Relaxed structures: P63/mmc Ti2AlC(0001) on P4/mmm TlAlF4(001)

10 cells of Ti2AlC(0001) on 6 of TlAlF4(001), with [1-100] along [110]; the film is strained by +0.7% and −3.1% in the plane and +0.7% along its normal. The learned potential PET-MAD placed the film on the substrate, for up to three pairs of terminations. DFT then relaxed up to 6 Å on each side of the interface, with the rest of the substrate held and the rest of the film rigid, and the same atoms of each slab alone.

The interface (38 Al, 20 C, 72 F, 40 Ti and 18 Tl atoms), relaxed in r2SCAN+rVV10:
188
Lattice="3.623 3.623 0 -10.8689 10.8689 0 0 0 44.8" pbc="T T F"
Tl -3.619 3.625 6.56
Tl -7.242 7.248 6.56
Tl -10.865 10.871 6.56
F 1.804 1.823 7.449
F -1.819 5.446 7.449
F -5.442 9.069 7.449
F 1.816 5.413 7.45
F -1.807 9.036 7.45
F -5.429 12.659 7.45
F 0.002 1.495 9.223
Al -1.81 1.812 9.214
Al 1.813 1.812 9.214
F -1.52 3.623 9.213
F 1.514 3.623 9.248
F -3.621 5.118 9.223
Al -5.433 5.435 9.214
Al -1.81 5.435 9.214
F 0.002 5.756 9.206
F -5.143 7.246 9.213
F -2.109 7.246 9.248
F -7.244 8.741 9.223
Al -9.055 9.058 9.214
Al -5.433 9.058 9.214
F -3.621 9.379 9.206
F -8.766 10.869 9.213
F -5.732 10.869 9.248
F -7.244 13.002 9.206
F -1.814 1.827 10.981
F -1.799 5.423 10.98
F -5.437 5.45 10.981
F -5.422 9.046 10.98
F -9.06 9.073 10.981
F -9.045 12.669 10.98
Tl 0 0 12.351
Tl -3.623 3.623 12.351
Tl 0 3.623 12.351
Tl -7.246 7.246 12.351
Tl -3.623 7.246 12.351
Tl -7.246 10.869 12.351
F -1.812 1.812 13.71
F 1.812 1.811 13.71
F -5.435 5.434 13.71
F -1.812 5.434 13.71
F -9.057 9.057 13.71
F -5.434 9.057 13.71
Al -1.812 1.812 15.482
F 0 1.811 15.482
Al 1.812 1.811 15.482
F -1.812 3.623 15.482
F 1.811 3.623 15.482
Al -5.435 5.434 15.482
F -3.623 5.434 15.482
Al -1.812 5.434 15.482
F 0 5.434 15.482
F -5.434 7.246 15.482
F -1.812 7.246 15.482
Al -9.057 9.057 15.482
F -7.246 9.057 15.482
Al -5.434 9.057 15.482
F -3.623 9.057 15.482
F -9.057 10.869 15.482
F -5.435 10.869 15.482
F -7.246 12.68 15.482
F -1.812 1.812 17.254
F 1.812 1.811 17.254
F -5.435 5.434 17.254
F -1.812 5.434 17.254
F -9.057 9.057 17.254
F -5.434 9.057 17.254
Tl 0 0 18.613
Tl -3.623 3.623 18.613
Tl 0 3.623 18.613
Tl -7.246 7.246 18.613
Tl -3.623 7.246 18.613
Tl -7.246 10.869 18.613
F 1.615 1.74 19.914
F -5.275 5.516 19.85
F -5.754 9.127 20.047
F -1.777 2.05 20.099
F -1.875 5.132 20.073
F -8.765 9.045 20.067
F -3.651 8.74 21.339
F -1.566 7.203 21.404
F -7.219 12.417 21.438
F 2.085 3.619 21.529
Al -1.846 9.009 21.597
Al -9.02 12.676 21.642
F -5.748 7.188 21.696
Al -1.807 1.812 21.841
F -0.004 5.17 21.819
Al -1.837 5.42 21.812
F -3.672 5.684 21.82
Al -9.023 9.026 21.802
Al -5.435 8.997 21.78
F -9.248 10.867 21.755
F 0.047 2.106 21.948
F -5.191 10.824 21.862
F -2.027 3.615 22.164
F -7.229 9.277 22.167
F -2.058 8.836 23.336
F -8.807 12.762 23.403
F -1.86 5.819 23.533
F -5.005 8.793 23.479
F -5.769 12.659 23.524
F 1.857 5.091 23.568
Tl 0.259 3.299 24.533
Tl -3.429 7.341 24.571
Tl -7.349 11.184 24.606
Ti 2.558 4.598 26.93
Ti 0.372 6.762 26.916
Ti -1.792 8.953 26.945
Ti -3.988 11.112 26.927
Ti -6.143 13.296 26.945
Ti -2.525 6.01 26.971
Ti -4.734 8.221 26.98
Ti -9.066 12.551 26.982
Ti -0.365 3.849 27.064
Ti -6.884 10.373 27.078
C 0.132 2.162 28.124
C -2.058 4.345 28.103
C 0.871 5.09 28.079
C -4.214 6.528 28.082
C -1.31 7.251 28.051
C -6.396 8.681 28.113
C -3.491 9.432 28.059
C -8.58 10.878 28.124
C -5.653 11.613 28.098
C -7.836 13.778 28.064
Ti -2.995 7.744 29.246
Ti -1.57 2.658 29.283
Ti 1.362 3.397 29.275
Ti -3.736 4.832 29.26
Ti -0.83 5.581 29.267
Ti -5.908 7.004 29.265
Ti -8.083 9.176 29.289
Ti -5.161 9.911 29.277
Ti -10.261 11.355 29.274
Ti -7.35 12.108 29.28
Al -0.324 3.898 31.548
Al 2.574 4.622 31.548
Al -2.498 6.072 31.548
Al 0.4 6.796 31.548
Al -4.672 8.245 31.548
Al -1.774 8.97 31.548
Al -6.846 10.419 31.548
Al -3.947 11.144 31.548
Al -9.02 12.593 31.548
Al -6.121 13.318 31.548
Ti -1.538 2.684 33.806
Ti 1.36 3.408 33.806
Ti -3.712 4.858 33.806
Ti -0.814 5.582 33.806
Ti -5.886 7.032 33.806
Ti -2.988 7.756 33.806
Ti -8.06 9.205 33.806
Ti -5.161 9.93 33.806
Ti -10.233 11.379 33.806
Ti -7.335 12.104 33.806
C 0.149 2.196 34.963
C -2.025 4.37 34.963
C 0.873 5.095 34.963
C -4.199 6.544 34.963
C -1.3 7.268 34.963
C -6.372 8.718 34.963
C -3.474 9.442 34.963
C -8.546 10.891 34.963
C -5.648 11.616 34.963
C -7.822 13.79 34.963
Ti -0.339 3.884 36.132
Ti 2.56 4.609 36.132
Ti -2.512 6.058 36.132
Ti 0.386 6.782 36.132
Ti -4.686 8.232 36.132
Ti -1.788 8.956 36.132
Ti -6.86 10.405 36.132
Ti -3.962 11.13 36.132
Ti -9.034 12.579 36.132
Ti -6.135 13.304 36.132
Al -1.554 2.666 38.379
Al 1.344 3.39 38.379
Al -3.728 4.839 38.379
Al -0.83 5.564 38.379
Al -5.902 7.013 38.379
Al -3.003 7.738 38.379
Al -8.075 9.187 38.379
Al -5.177 9.912 38.379
Al -10.249 11.361 38.379
Al -7.351 12.085 38.379

The strained slab of P63/mmc Ti2AlC(0001) alone (20 Al, 20 C and 40 Ti atoms), relaxed in r2SCAN+rVV10:
80
Lattice="3.623 3.623 0 -10.8689 10.8689 0 0 0 25.6" pbc="T T F"
Ti -0.4 3.845 7.086
Ti 2.498 4.57 7.086
Ti -2.574 6.019 7.086
Ti 0.325 6.744 7.086
Ti -4.748 8.193 7.086
Ti -1.849 8.917 7.086
Ti -6.921 10.367 7.086
Ti -4.023 11.091 7.086
Ti -9.095 12.54 7.086
Ti -6.197 13.265 7.086
C 0.088 2.159 8.223
C -2.086 4.333 8.223
C 0.813 5.058 8.223
C -4.26 6.507 8.223
C -1.361 7.232 8.223
C -6.433 8.681 8.223
C -3.535 9.405 8.223
C -8.607 10.855 8.223
C -5.709 11.579 8.223
C -7.883 13.753 8.223
Ti -1.598 2.647 9.401
Ti 1.301 3.372 9.401
Ti -3.772 4.821 9.401
Ti -0.873 5.546 9.401
Ti -5.945 6.995 9.401
Ti -3.047 7.72 9.401
Ti -8.119 9.169 9.401
Ti -5.221 9.893 9.401
Ti -10.293 11.343 9.401
Ti -7.395 12.067 9.401
Al -0.37 3.876 11.68
Al 2.529 4.6 11.68
Al -2.543 6.049 11.68
Al 0.355 6.774 11.68
Al -4.717 8.223 11.68
Al -1.819 8.948 11.68
Al -6.891 10.397 11.68
Al -3.993 11.122 11.68
Al -9.065 12.571 11.68
Al -6.166 13.295 11.68
Ti -1.584 2.662 13.939
Ti 1.315 3.386 13.939
Ti -3.757 4.835 13.939
Ti -0.859 5.56 13.939
Ti -5.931 7.009 13.939
Ti -3.033 7.734 13.939
Ti -8.105 9.183 13.939
Ti -5.207 9.908 13.939
Ti -10.279 11.357 13.939
Ti -7.38 12.081 13.939
C 0.104 2.174 15.096
C -2.07 4.348 15.096
C 0.828 5.072 15.096
C -4.244 6.522 15.096
C -1.345 7.246 15.096
C -6.418 8.695 15.096
C -3.519 9.42 15.096
C -8.591 10.869 15.096
C -5.693 11.594 15.096
C -7.867 13.768 15.096
Ti -0.384 3.862 16.264
Ti 2.515 4.586 16.264
Ti -2.558 6.036 16.264
Ti 0.341 6.76 16.264
Ti -4.731 8.209 16.264
Ti -1.833 8.934 16.264
Ti -6.905 10.383 16.264
Ti -4.007 11.108 16.264
Ti -9.079 12.557 16.264
Ti -6.181 13.281 16.264
Al -1.599 2.643 18.511
Al 1.299 3.368 18.511
Al -3.773 4.817 18.511
Al -0.875 5.542 18.511
Al -5.947 6.991 18.511
Al -3.049 7.716 18.511
Al -8.121 9.165 18.511
Al -5.222 9.889 18.511
Al -10.294 11.338 18.511
Al -7.396 12.063 18.511

The interface (38 Al, 20 C, 72 F, 40 Ti and 18 Tl atoms), relaxed in r2SCAN+rVV10:
188
Lattice="3.623 3.623 0 -10.8689 10.8689 0 0 0 46.08" pbc="T T F"
Tl -3.619 3.625 7.101
Tl -7.242 7.248 7.101
Tl -10.865 10.871 7.101
F 1.804 1.823 7.991
F -1.819 5.446 7.991
F 1.816 5.413 7.992
F -1.807 9.036 7.992
F -5.442 9.069 7.991
F -5.429 12.659 7.992
F 0.002 5.756 9.747
F -3.621 9.379 9.747
F -7.244 13.002 9.747
F 0.002 1.495 9.765
Al -1.81 1.812 9.756
Al 1.813 1.812 9.755
F -1.52 3.623 9.754
F 1.514 3.623 9.79
F -3.621 5.118 9.765
Al -5.433 5.435 9.756
Al -1.81 5.435 9.755
F -5.143 7.246 9.754
F -2.109 7.246 9.79
F -7.244 8.741 9.765
Al -9.055 9.058 9.756
Al -5.433 9.058 9.755
F -8.766 10.869 9.754
F -5.732 10.869 9.79
F -1.814 1.827 11.523
F -1.799 5.423 11.522
F -5.437 5.45 11.523
F -5.422 9.046 11.522
F -9.06 9.073 11.523
F -9.045 12.669 11.522
Tl 0 0 12.892
Tl -3.623 3.623 12.892
Tl 0 3.623 12.892
Tl -7.246 7.246 12.892
Tl -3.623 7.246 12.892
Tl -7.246 10.869 12.892
F -1.812 1.812 14.251
F 1.812 1.811 14.251
F -5.435 5.434 14.251
F -1.812 5.434 14.251
F -9.057 9.057 14.251
F -5.434 9.057 14.251
Al -1.812 1.812 16.024
F 0 1.811 16.024
Al 1.812 1.811 16.024
F -1.812 3.623 16.024
F 1.811 3.623 16.024
Al -5.435 5.434 16.024
F -3.623 5.434 16.024
Al -1.812 5.434 16.024
F 0 5.434 16.024
F -5.434 7.246 16.024
F -1.812 7.246 16.024
Al -9.057 9.057 16.024
F -7.246 9.057 16.024
Al -5.434 9.057 16.024
F -3.623 9.057 16.024
F -9.057 10.869 16.024
F -5.435 10.869 16.024
F -7.246 12.68 16.024
F -1.812 1.812 17.796
F 1.812 1.811 17.796
F -5.435 5.434 17.796
F -1.812 5.434 17.796
F -9.057 9.057 17.796
F -5.434 9.057 17.796
Tl 0 0 19.155
Tl -3.623 3.623 19.155
Tl 0 3.623 19.155
Tl -7.246 7.246 19.155
Tl -3.623 7.246 19.155
Tl -7.246 10.869 19.155
F 1.869 1.935 20.486
F 1.816 5.364 20.489
F -1.763 5.572 20.492
F -1.805 8.993 20.484
F -5.387 9.181 20.476
F -5.436 12.619 20.482
F -2.079 3.671 22.1
F -5.719 7.286 22.098
F -9.334 10.914 22.104
Al -1.795 1.864 22.244
Al 1.822 1.853 22.243
F 0.014 2.169 22.199
Al -5.428 5.479 22.241
Al -1.805 5.479 22.249
F -3.617 5.786 22.21
Al -9.048 9.102 22.239
Al -5.428 9.095 22.234
F -7.239 9.399 22.194
F 0.012 5.178 22.27
F -3.618 8.79 22.251
F -5.148 10.91 22.337
F -7.238 12.415 22.265
F 2.103 3.672 22.352
F -1.525 7.29 22.355
F -1.764 1.991 23.997
F -1.844 5.371 24.002
F -5.432 5.593 23.994
F -5.469 8.992 23.985
F -9.038 9.207 23.993
F -9.094 12.62 23.997
Tl 0.098 3.718 24.751
Tl -3.574 7.308 24.761
Tl -7.172 10.918 24.758
Al -0.21 1.27 27.783
Al -2.394 3.461 27.781
Al 0.537 4.209 27.809
Al -4.578 5.601 27.793
Al -1.62 6.341 27.801
Al -6.721 7.816 27.77
Al -3.844 8.58 27.807
Al -8.934 9.961 27.792
Al -5.959 10.698 27.807
Al -8.191 12.91 27.802
Ti -0.704 2.963 30.005
Ti 2.193 3.688 30.025
Ti -2.882 5.136 30.016
Ti 0.021 5.862 30.027
Ti -5.052 7.308 30.008
Ti -2.159 8.029 30.014
Ti -7.229 9.485 30.008
Ti -4.324 10.213 30.032
Ti -9.401 11.655 30.017
Ti -6.508 12.379 30.015
C 0.981 2.475 31.189
C -1.193 4.649 31.189
C 1.709 5.376 31.194
C -3.368 6.822 31.188
C -0.468 7.548 31.192
C -5.54 8.997 31.188
C -2.639 9.721 31.192
C -7.715 11.169 31.188
C -4.815 11.898 31.192
C -6.989 14.068 31.192
Ti -0.23 1.265 32.339
Ti -2.402 3.438 32.339
Ti 0.493 4.161 32.34
Ti -4.579 5.611 32.338
Ti -1.682 6.335 32.339
Ti -6.75 7.787 32.338
Ti -3.854 8.508 32.338
Ti -8.925 9.958 32.338
Ti -6.029 10.683 32.339
Ti -8.202 12.855 32.34
Al -0.733 2.935 34.626
Al 2.166 3.66 34.626
Al -2.907 5.109 34.626
Al -0.008 5.834 34.626
Al -5.08 7.283 34.626
Al -2.182 8.007 34.626
Al -7.254 9.457 34.626
Al -4.356 10.181 34.626
Al -9.428 11.63 34.626
Al -6.529 12.355 34.626
Ti -0.242 1.25 36.894
Ti -2.416 3.423 36.894
Ti 0.483 4.148 36.894
Ti -4.589 5.597 36.894
Ti -1.691 6.322 36.894
Ti -6.763 7.771 36.894
Ti -3.865 8.495 36.894
Ti -8.937 9.945 36.894
Ti -6.039 10.669 36.894
Ti -8.212 12.843 36.894
C 0.971 2.462 38.051
C -1.203 4.635 38.051
C 1.696 5.36 38.051
C -3.377 6.809 38.051
C -0.478 7.534 38.051
C -5.55 8.983 38.051
C -2.652 9.708 38.051
C -7.724 11.157 38.051
C -4.826 11.881 38.051
C -7 14.055 38.051
Ti -0.717 2.946 39.22
Ti 2.181 3.671 39.22
Ti -2.891 5.12 39.22
Ti 0.008 5.844 39.22
Ti -5.065 7.294 39.22
Ti -2.166 8.018 39.22
Ti -7.238 9.467 39.22
Ti -4.34 10.192 39.22
Ti -9.412 11.641 39.22
Ti -6.514 12.366 39.22

The strained slab of P63/mmc Ti2AlC(0001) alone (20 Al, 20 C and 40 Ti atoms), relaxed in r2SCAN+rVV10:
80
Lattice="3.623 3.623 0 -10.8689 10.8689 0 0 0 25.6" pbc="T T F"
Al -0.162 1.325 7.079
Al -2.336 3.499 7.079
Al 0.562 4.224 7.079
Al -4.51 5.673 7.079
Al -1.612 6.397 7.079
Al -6.684 7.847 7.079
Al -3.785 8.571 7.079
Al -8.857 10.021 7.079
Al -5.959 10.745 7.079
Al -8.133 12.919 7.079
Ti -0.662 3.001 9.317
Ti 2.237 3.726 9.317
Ti -2.835 5.175 9.317
Ti 0.063 5.899 9.317
Ti -5.009 7.349 9.317
Ti -2.111 8.073 9.317
Ti -7.183 9.522 9.317
Ti -4.285 10.247 9.317
Ti -9.357 11.696 9.317
Ti -6.458 12.421 9.317
C 1.026 2.515 10.487
C -1.148 4.689 10.487
C 1.75 5.413 10.487
C -3.322 6.862 10.487
C -0.423 7.587 10.487
C -5.495 9.036 10.487
C -2.597 9.761 10.487
C -7.669 11.21 10.487
C -4.771 11.934 10.487
C -6.945 14.108 10.487
Ti -0.186 1.303 11.635
Ti -2.36 3.477 11.635
Ti 0.538 4.201 11.635
Ti -4.534 5.65 11.635
Ti -1.635 6.375 11.635
Ti -6.707 7.824 11.635
Ti -3.809 8.549 11.635
Ti -8.881 9.998 11.635
Ti -5.983 10.723 11.635
Ti -8.157 12.896 11.635
Al -0.684 2.981 13.918
Al 2.214 3.705 13.918
Al -2.858 5.155 13.918
Al 0.04 5.879 13.918
Al -5.032 7.329 13.918
Al -2.133 8.053 13.918
Al -7.206 9.502 13.918
Al -4.307 10.227 13.918
Al -9.379 11.676 13.918
Al -6.481 12.401 13.918
Ti -0.193 1.295 16.186
Ti -2.367 3.469 16.186
Ti 0.531 4.194 16.186
Ti -4.541 5.643 16.186
Ti -1.643 6.367 16.186
Ti -6.715 7.816 16.186
Ti -3.816 8.541 16.186
Ti -8.889 9.99 16.186
Ti -5.99 10.715 16.186
Ti -8.164 12.889 16.186
C 1.019 2.507 17.342
C -1.154 4.681 17.342
C 1.744 5.406 17.342
C -3.328 6.855 17.342
C -0.43 7.579 17.342
C -5.502 9.029 17.342
C -2.603 9.753 17.342
C -7.676 11.203 17.342
C -4.777 11.927 17.342
C -6.951 14.101 17.342
Ti -0.669 2.992 18.512
Ti 2.23 3.716 18.512
Ti -2.842 5.165 18.512
Ti 0.056 5.89 18.512
Ti -5.016 7.339 18.512
Ti -2.118 8.064 18.512
Ti -7.19 9.513 18.512
Ti -4.292 10.238 18.512
Ti -9.364 11.687 18.512
Ti -6.465 12.411 18.512
